Relaxed crystal structures

UPt4Au (F-43m), relaxed in r2SCAN:
{"group": "F-43m", "cell": {"a": 7.54}, "sites": [["U", "4a", 0, 0, 0], ["Pt", "16e", 0.6245, 0.6245, 0.6245], ["Au", "4c", 0.25, 0.25, 0.25]]}

UPt2 (I4/mmm), relaxed in r2SCAN:
{"group": "I4/mmm", "cell": {"a": 4.083, "c": 14.175}, "sites": [["U", "4e", 0, 0, 0.1588], ["Pt", "4c", 0, 0.5, 0], ["Pt", "4e", 0, 0, 0.3605]]}

Th2UPt7 (I4/mmm), relaxed in r2SCAN:
{"group": "I4/mmm", "cell": {"a": 4.147, "c": 22.989}, "sites": [["U", "2a", 0, 0, 0], ["Th", "4e", 0, 0, 0.1908], ["Pt", "2b", 0, 0, 0.5], ["Pt", "8g", 0, 0.5, 0.0891], ["Pt", "4e", 0, 0, 0.3229]]}

ThUPt4 (P4/nmm), relaxed in r2SCAN:
{"group": "P4/nmm", "origin": 2, "cell": {"a": 4.128, "c": 14.355}, "sites": [["U", "2c", 0.25, 0.25, 0.0894], ["Th", "2c", 0.25, 0.25, 0.4039], ["Pt", "2c", 0.25, 0.25, 0.8925], ["Pt", "2c", 0.25, 0.25, 0.6166], ["Pt", "4f", 0.75, 0.25, 0.243]]}

ThURh2Pt2 (P4/nmm), relaxed in r2SCAN:
{"group": "P4/nmm", "origin": 2, "cell": {"a": 4.18, "c": 13.495}, "sites": [["U", "2c", 0.25, 0.25, 0.0987], ["Th", "2c", 0.25, 0.25, 0.3993], ["Pt", "2c", 0.25, 0.25, 0.8971], ["Pt", "2c", 0.25, 0.25, 0.6195], ["Rh", "4f", 0.75, 0.25, 0.2367]]}

ThRhPt (I4/mmm), relaxed in r2SCAN:
{"group": "I4/mmm", "cell": {"a": 4.32, "c": 13.169}, "sites": [["Th", "4e", 0, 0, 0.1514], ["Rh", "4c", 0, 0.5, 0], ["Pt", "4e", 0, 0, 0.368]]}

ThURhPt3 (P-4m2), relaxed in r2SCAN:
{"group": "P-4m2", "cell": {"a": 4.151, "c": 13.956}, "sites": [["U", "2g", 0, 0.5, 0.0915], ["Th", "2g", 0, 0.5, 0.4016], ["Pt", "2g", 0, 0.5, 0.8921], ["Pt", "2g", 0, 0.5, 0.6173], ["Rh", "2e", 0, 0, 0.2419], ["Pt", "2f", 0.5, 0.5, 0.2428]]}

ThUPt3Au (P-4m2), relaxed in r2SCAN:
{"group": "P-4m2", "cell": {"a": 4.123, "c": 14.811}, "sites": [["U", "2g", 0, 0.5, 0.087], ["Th", "2g", 0, 0.5, 0.408], ["Pt", "2g", 0, 0.5, 0.8914], ["Pt", "2g", 0, 0.5, 0.6146], ["Au", "2e", 0, 0, 0.2461], ["Pt", "2f", 0.5, 0.5, 0.2461]]}
